Relaxed surfaces of Mn3Ga2Al2 (C2/m)

Miller indices refer to the conventional cell with roughly a = 8.4 Å, b = 3.7 Å, c = 6.3 Å, beta = 101.2°. A slab's termination, or an adsorbate's site, needn't be the most stable one. Unless it was free, the lattice is the bulk crystal's, which may come from another functional.

A (112) slab (20 Al, 20 Ga and 30 Mn atoms), relaxed in r2SCAN:
70
Lattice="9.1924 0 0 2.0169 9.6895 0 0 0 23.2381" pbc="T T F"
Ga 1.217 2.899 6.956
Ga 5.813 2.899 6.956
Ga 5.692 5.763 6.987
Ga 10.288 5.763 6.987
Al 1.31 0.172 7.109
Al 5.906 0.172 7.109
Mn 3.441 4.347 7.091
Mn 8.037 4.347 7.091
Mn 3.396 7.118 7.141
Mn 7.992 7.118 7.141
Mn 3.599 1.582 7.171
Mn 8.195 1.582 7.171
Al 5.658 8.508 7.173
Al 10.254 8.508 7.173
Ga 2.748 5.639 9.333
Ga 7.344 5.639 9.333
Mn 2.9 0.123 9.428
Mn 7.496 0.123 9.428
Al 0.566 1.494 9.423
Al 5.162 1.494 9.423
Al 2.879 2.887 9.358
Al 7.475 2.887 9.358
Mn 5.142 4.242 9.356
Mn 9.738 4.242 9.356
Mn 4.992 7.024 9.428
Mn 9.588 7.024 9.428
Ga 2.65 8.401 9.411
Ga 7.246 8.401 9.411
Mn 0 0 11.619
Mn 4.596 0 11.619
Ga 2.23 1.383 11.626
Ga 6.826 1.383 11.626
Mn 4.469 2.787 11.636
Mn 9.066 2.787 11.636
Al 4.476 5.53 11.576
Al 9.072 5.53 11.576
Mn 2.144 6.903 11.602
Mn 6.74 6.903 11.602
Ga 4.383 8.307 11.612
Ga 8.979 8.307 11.612
Al 2.137 4.16 11.662
Al 6.733 4.16 11.662
Ga 3.963 1.288 13.827
Ga 8.56 1.288 13.827
Mn 1.622 2.666 13.81
Mn 6.218 2.666 13.81
Al 6.047 8.196 13.815
Al 10.644 8.196 13.815
Mn 3.713 9.567 13.811
Mn 8.31 9.567 13.811
Ga 3.865 4.05 13.905
Ga 8.461 4.05 13.905
Mn 1.471 5.447 13.882
Mn 6.067 5.447 13.882
Al 3.734 6.803 13.88
Al 8.33 6.803 13.88
Al 0.955 1.181 16.065
Al 5.552 1.181 16.065
Mn 3.217 2.571 16.097
Mn 7.813 2.571 16.097
Mn 3.172 5.343 16.147
Mn 7.768 5.343 16.147
Mn 3.014 8.108 16.067
Mn 7.61 8.108 16.067
Al 5.303 9.517 16.129
Al 9.899 9.517 16.129
Ga 0.922 3.927 16.251
Ga 5.518 3.927 16.251
Ga 5.396 6.79 16.282
Ga 9.992 6.79 16.282

A (31-1) slab (20 Al, 20 Ga and 30 Mn atoms), relaxed in r2SCAN:
70
Lattice="7.394 0 0 -0.145 12.1398 0 0 0 23.1735" pbc="T T F"
Ga 5.962 0.199 7.016
Ga 1.217 1.155 7.032
Al 6.886 5.389 7.048
Ga 2.192 6.269 7.016
Ga 4.842 7.225 7.032
Al 3.116 11.459 7.048
Al 3.806 2.005 7.127
Mn 6.433 2.766 7.13
Mn 4.276 4.614 7.142
Al 0.037 8.075 7.127
Mn 2.664 8.836 7.13
Mn 0.506 10.684 7.142
Mn 1.648 3.726 7.173
Mn 5.272 9.795 7.173
Mn 4.467 0.385 9.325
Mn 0.697 6.455 9.325
Mn 7.122 1.295 9.392
Mn 2.369 2.194 9.436
Al 4.974 2.978 9.365
Ga 0.221 3.88 9.381
Ga 2.811 4.812 9.384
Al 5.455 5.695 9.373
Mn 3.352 7.364 9.392
Mn 5.993 8.264 9.436
Al 1.205 9.048 9.365
Ga 3.846 9.95 9.381
Ga 6.435 10.882 9.384
Al 1.685 11.765 9.373
Al 3.059 0.556 11.547
Al 6.684 6.625 11.547
Ga 5.68 1.44 11.576
Ga 0.88 2.369 11.597
Al 3.5 3.253 11.626
Mn 6.141 4.042 11.569
Mn 1.395 4.939 11.587
Mn 4.043 5.836 11.604
Ga 1.911 7.51 11.576
Ga 4.504 8.439 11.597
Al 7.125 9.323 11.626
Mn 2.372 10.112 11.569
Mn 5.02 11.009 11.587
Mn 0.273 11.906 11.604
Mn 4.191 1.614 13.738
Mn 0.422 7.684 13.738
Al 1.585 0.83 13.809
Mn 6.832 2.514 13.781
Mn 2.093 3.423 13.848
Al 4.729 4.183 13.8
Ga -0.02 5.066 13.789
Ga 2.569 5.998 13.792
Al 5.21 6.9 13.809
Mn 3.063 8.584 13.781
Mn 5.718 9.493 13.848
Al 0.96 10.253 13.8
Ga 3.604 11.136 13.789
Ga 6.194 12.068 13.792
Mn 4.912 0.083 16
Mn 0.127 1.042 16.043
Al 2.753 1.803 16.046
Mn 5.909 5.264 16.032
Mn 1.143 6.153 16
Mn 3.751 7.112 16.043
Al 6.378 7.873 16.046
Mn 2.139 11.334 16.032
Ga 5.342 2.653 16.142
Al 3.298 4.49 16.126
Ga 1.573 8.723 16.142
Al 6.923 10.56 16.126
Ga 0.598 3.61 16.158
Ga 4.222 9.679 16.158

A (10-1) slab (8 Al, 8 Ga and 12 Mn atoms), relaxed in r2SCAN:
28
Lattice="3.7984 0 0 0 9.4702 0 0 0 24.8746" pbc="T T F"
Al 1.899 8.614 7.254
Mn 0 6.782 7.555
Ga 1.899 5.052 7.922
Mn 0 3.214 8.261
Ga 1.899 1.43 8.618
Mn 0 9.128 9.041
Al 1.899 7.309 9.537
Al 0 5.372 9.903
Mn 1.899 3.576 10.294
Ga 0 1.778 10.639
Mn 1.899 0.039 11.045
Ga 0 7.72 11.458
Mn 1.899 5.906 11.822
Al 0 4.113 12.231
Al 1.899 2.213 12.644
Mn 0 0.42 13.052
Ga 1.899 8.075 13.417
Mn 0 6.287 13.83
Ga 1.899 4.548 14.235
Mn 0 2.75 14.58
Al 1.899 0.953 14.972
Al 0 8.487 15.337
Mn 1.899 6.668 15.834
Ga 0 4.896 16.257
Mn 1.899 3.111 16.613
Ga 0 1.274 16.953
Mn 1.899 9.014 17.32
Al 0 7.182 17.62

A (20-3) slab (24 Al, 24 Ga and 36 Mn atoms), relaxed in r2SCAN:
84
Lattice="3.7984 0 0 0 25.8427 0 0 0 24.4024" pbc="T T F"
Mn 0 5.682 7.025
Mn 1.899 18.603 7.025
Al 1.899 3.81 7.126
Ga 1.899 7.487 7.1
Mn 0 9.308 7.12
Al 0 16.732 7.126
Ga 0 20.408 7.1
Mn 1.899 22.229 7.12
Mn 1.899 0.033 7.195
Al 0 1.908 7.171
Ga 1.899 11.182 7.174
Mn 0 12.954 7.195
Al 1.899 14.83 7.171
Ga 0 24.104 7.174
Mn 1.899 1.995 9.147
Mn 1.899 5.613 9.143
Mn 0 14.916 9.147
Mn 0 18.534 9.143
Al 0 0.161 9.202
Ga 0 3.812 9.157
Ga 0 7.41 9.151
Mn 1.899 9.243 9.194
Al 0 11.094 9.179
Al 1.899 13.082 9.202
Ga 1.899 16.733 9.157
Ga 1.899 20.332 9.151
Mn 0 22.164 9.194
Al 1.899 24.015 9.179
Ga 1.899 0.122 11.194
Mn 0 1.942 11.199
Ga 1.899 3.745 11.185
Mn 0 5.572 11.211
Al 1.899 7.394 11.186
Al 0 9.349 11.19
Mn 1.899 11.196 11.165
Ga 0 13.043 11.194
Mn 1.899 14.863 11.199
Ga 0 16.666 11.185
Mn 1.899 18.493 11.211
Al 0 20.316 11.186
Al 1.899 22.271 11.19
Mn 0 24.117 11.165
Ga 0 0.044 13.208
Mn 1.899 1.891 13.238
Al 0 3.738 13.213
Al 1.899 5.693 13.216
Mn 0 7.516 13.192
Ga 1.899 9.342 13.217
Mn 0 11.145 13.203
Ga 1.899 12.965 13.208
Mn 0 14.813 13.238
Al 1.899 16.659 13.213
Al 0 18.614 13.216
Mn 1.899 20.437 13.192
Ga 0 22.264 13.217
Mn 1.899 24.066 13.203
Al 1.899 0.005 15.2
Al 0 1.994 15.224
Mn 1.899 3.844 15.209
Ga 0 9.275 15.246
Al 0 12.926 15.2
Al 1.899 14.915 15.224
Mn 0 16.765 15.209
Ga 1.899 22.197 15.246
Ga 0 5.677 15.252
Mn 1.899 7.474 15.259
Mn 1.899 11.093 15.256
Ga 1.899 18.598 15.252
Mn 0 20.395 15.259
Mn 0 24.014 15.256
Mn 0 0.133 17.208
Ga 1.899 1.905 17.228
Al 0 11.179 17.231
Mn 1.899 13.054 17.208
Ga 0 14.826 17.228
Al 1.899 24.1 17.231
Mn 0 3.779 17.282
Ga 1.899 5.6 17.302
Al 1.899 9.277 17.276
Mn 1.899 16.701 17.282
Ga 0 18.522 17.302
Al 0 22.198 17.276
Mn 0 7.405 17.378
Mn 1.899 20.327 17.378
